Relaxed structures: Pnma SrZrO3(010) on C2/m Al2O3(100)

1 cell of SrZrO3(010) on 2 of Al2O3(100), with [001] along [001]; the film is strained by −0.4% and −3.0% in the plane and +1.3% along its normal. The learned potential PET-MAD placed the film on the substrate, for up to three pairs of terminations. DFT then relaxed up to 6 Å on each side of the interface, with the rest of the substrate held and the rest of the film rigid, and the same atoms of each slab alone.

The strained slab of Pnma SrZrO3(010) alone (30 O, 10 Sr and 10 Zr atoms), relaxed in r2SCAN+rVV10:
50
Lattice="0 5.6097 0 -5.8057 0 0 0 0 32" pbc="T T F"
O -4.554 1.182 6.54
O -1.653 1.623 6.542
Zr -2.862 0.074 6.877
Zr -5.765 2.731 6.876
O -4.218 4.069 7.125
O -1.317 4.344 7.125
Sr -2.715 2.893 8.763
Sr -5.617 5.521 8.76
O -2.975 0.402 8.851
O -0.07 2.402 8.85
O -4.092 3.954 10.607
O -1.189 4.46 10.599
Zr -2.897 0 10.935
Zr -5.801 2.806 10.934
O -4.584 1.155 11.254
O -1.683 1.652 11.251
Sr -0.196 0.049 12.992
Sr -3.101 2.761 12.991
O -5.69 3.185 12.992
O -2.769 5.225 12.993
O -4.599 1.145 14.758
O -1.697 1.663 14.769
Zr -2.894 0.003 15.069
Zr -5.795 2.808 15.069
O -4.091 3.951 15.371
O -1.19 4.468 15.382
O -3.019 0.388 17.147
O -0.093 2.431 17.147
Sr -2.685 2.851 17.146
Sr -5.591 5.565 17.146
O -4.089 3.95 18.924
O -1.188 4.468 18.914
Zr -2.893 0.001 19.224
Zr -5.796 2.807 19.223
O -4.596 1.146 19.537
O -1.695 1.662 19.527
Sr -0.203 0.038 21.283
Sr -3.106 2.772 21.279
O -5.682 3.169 21.288
O -2.773 5.25 21.288
O -4.671 1.079 23.13
O -1.768 1.729 23.13
Zr -5.785 2.817 23.405
Zr -2.883 5.602 23.405
O -4.026 3.881 23.634
O -1.123 4.539 23.64
Sr -5.551 0.074 25.324
Sr -2.648 2.737 25.318
O -3.057 0.318 25.436
O -0.152 2.492 25.437

The interface (32 Al, 78 O, 10 Sr and 10 Zr atoms), relaxed in r2SCAN+rVV10:
130
Lattice="0 5.6097 0 -5.8057 0 0 0 0 56" pbc="T T F"
O -4.354 1.139 6.929
O -1.451 1.139 6.929
O -4.355 4.311 6.954
O -1.452 4.311 6.954
Al -2.902 5.534 7.188
Al 0 5.534 7.188
Al -4.354 2.719 7.768
Al -1.451 2.719 7.768
O -5.805 2.703 8.783
O -2.902 2.703 8.783
O -5.805 5.559 9.007
O -2.902 5.559 9.007
Al -4.354 5.522 9.973
Al -1.451 5.522 9.973
Al -5.805 2.798 10.665
Al -2.902 2.798 10.665
O -4.354 3.965 10.757
O -1.451 3.965 10.757
O -4.353 1.454 10.863
O -1.451 1.454 10.863
O -2.903 2.636 12.611
O 0 2.636 12.611
O -2.903 0.106 12.739
O 0 0.106 12.739
Al -4.354 1.284 12.781
Al -1.451 1.284 12.781
Al -2.903 4.162 13.549
Al 0 4.162 13.549
O -4.354 4.113 14.53
O -1.451 4.113 14.53
O -4.354 1.406 14.639
O -1.451 1.406 14.639
Al -2.903 1.357 15.621
Al 0 1.357 15.621
Al -4.354 4.235 16.389
Al -1.451 4.235 16.389
O -2.903 5.413 16.431
O 0 5.413 16.431
O -2.903 2.883 16.559
O 0 2.883 16.559
O -4.354 4.061 18.312
O -1.451 4.061 18.312
O -4.354 1.531 18.441
O -1.451 1.531 18.441
Al -2.903 2.709 18.483
Al 0 2.709 18.483
Al -4.354 5.587 19.25
Al -1.451 5.587 19.25
O -2.903 5.538 20.232
O 0 5.538 20.232
O -2.903 2.831 20.341
O 0 2.831 20.341
Al -4.354 2.782 21.323
Al -1.451 2.782 21.323
Al -2.903 0.05 22.091
Al 0 0.05 22.091
O -4.354 1.228 22.133
O -1.451 1.228 22.133
O -4.354 4.308 22.261
O -1.451 4.308 22.261
O -5.798 5.488 24.017
O -2.914 5.487 24.019
O -5.798 2.969 24.143
O -2.913 2.979 24.154
Al -4.361 4.149 24.206
Al -1.447 4.137 24.191
Al -5.755 1.412 24.941
Al -2.954 1.414 24.931
O -1.455 1.369 25.825
O -4.351 1.368 25.974
O -1.436 4.249 26.066
O -4.372 4.251 26.103
Al -2.89 4.231 27.037
Al -0.017 4.224 27.11
Al -1.461 1.431 27.564
O -0.035 2.636 27.933
O -2.874 2.667 27.91
O -2.853 0.142 28.009
O -0.049 0.164 28.032
Al -4.336 1.413 28.125
O -4.279 1.503 30.031
Sr -3.835 4.057 30.246
O -1.41 3.716 30.333
Sr -0.995 1.276 30.424
O -5.272 5.161 31.99
O -2.389 0.165 32.059
Zr -4.117 1.238 32.273
Zr -1.213 4.053 32.257
O -0.069 2.329 32.545
O -3.009 2.95 32.531
O -4.034 0.891 34.338
Sr -1.438 1.28 34.382
Sr -4.342 4.011 34.367
O -1.118 4.423 34.386
O -0.034 2.389 36.125
O -2.938 2.907 36.135
Zr -4.135 1.246 36.436
Zr -1.23 4.051 36.436
O -2.43 0.102 36.748
O -5.332 5.195 36.738
Sr -1.026 1.199 38.513
O -4.26 1.632 38.514
O -1.334 3.675 38.514
Sr -3.926 4.095 38.512
O -2.428 0.102 40.28
O -5.329 5.194 40.291
Zr -4.134 1.245 40.591
Zr -1.231 4.051 40.59
O -0.032 2.39 40.904
O -2.935 2.906 40.894
O -4.01 0.859 42.669
Sr -1.437 1.292 42.668
Sr -4.342 4.005 42.667
O -1.125 4.428 42.668
O -0.034 2.389 44.434
O -2.938 2.907 44.445
Zr -4.14 1.242 44.732
Zr -1.238 4.053 44.733
O -5.327 5.189 45.05
O -2.424 0.107 45.058
O -4.226 1.63 46.813
O -1.315 3.663 46.812
Sr -1.051 1.165 46.9
Sr -3.953 4.132 46.897
O -5.447 5.297 48.555
O -2.546 5.603 48.551
Zr -4.107 1.316 48.791
Zr -1.203 3.977 48.791
O -0.009 2.409 49.099
O -2.911 2.882 49.1

The strained slab of Pnma SrZrO3(010) alone (30 O, 10 Sr and 10 Zr atoms), relaxed in r2SCAN+rVV10:
50
Lattice="0 5.6097 0 -5.8057 0 0 0 0 32" pbc="T T F"
O -4.29 1.56 6.56
O -1.385 3.751 6.559
Sr -0.991 1.325 6.684
Sr -3.894 3.985 6.686
O -2.358 0.184 8.364
O -5.26 5.126 8.368
Zr -4.123 1.24 8.594
Zr -1.22 4.07 8.593
O -0.102 2.332 8.862
O -3.005 2.978 8.862
O -4.027 0.893 10.701
Sr -1.444 1.292 10.714
Sr -4.346 4.02 10.717
O -1.13 4.418 10.7
O -0.036 2.396 12.463
O -2.94 2.914 12.474
Zr -4.137 1.253 12.774
Zr -1.232 4.059 12.774
O -2.433 0.109 13.087
O -5.334 5.202 13.076
Sr -1.028 1.206 14.852
O -4.262 1.639 14.852
O -1.336 3.682 14.852
Sr -3.928 4.102 14.851
O -2.43 0.11 16.619
O -5.332 5.201 16.629
Zr -4.136 1.252 16.929
Zr -1.233 4.058 16.928
O -0.034 2.397 17.242
O -2.938 2.913 17.233
O -4.012 0.867 19.008
Sr -1.439 1.3 19.007
Sr -4.344 4.013 19.005
O -1.127 4.436 19.007
O -0.036 2.396 20.773
O -2.94 2.914 20.783
Zr -4.142 1.25 21.071
Zr -1.24 4.061 21.072
O -2.426 0.114 21.397
O -5.329 5.196 21.388
Sr -1.053 1.173 23.238
O -4.228 1.638 23.151
O -1.317 3.671 23.151
Sr -3.955 4.14 23.235
O -2.548 0 24.89
O -5.449 5.305 24.893
Zr -4.109 1.323 25.13
Zr -1.205 3.984 25.129
O -0.012 2.416 25.437
O -2.913 2.889 25.438
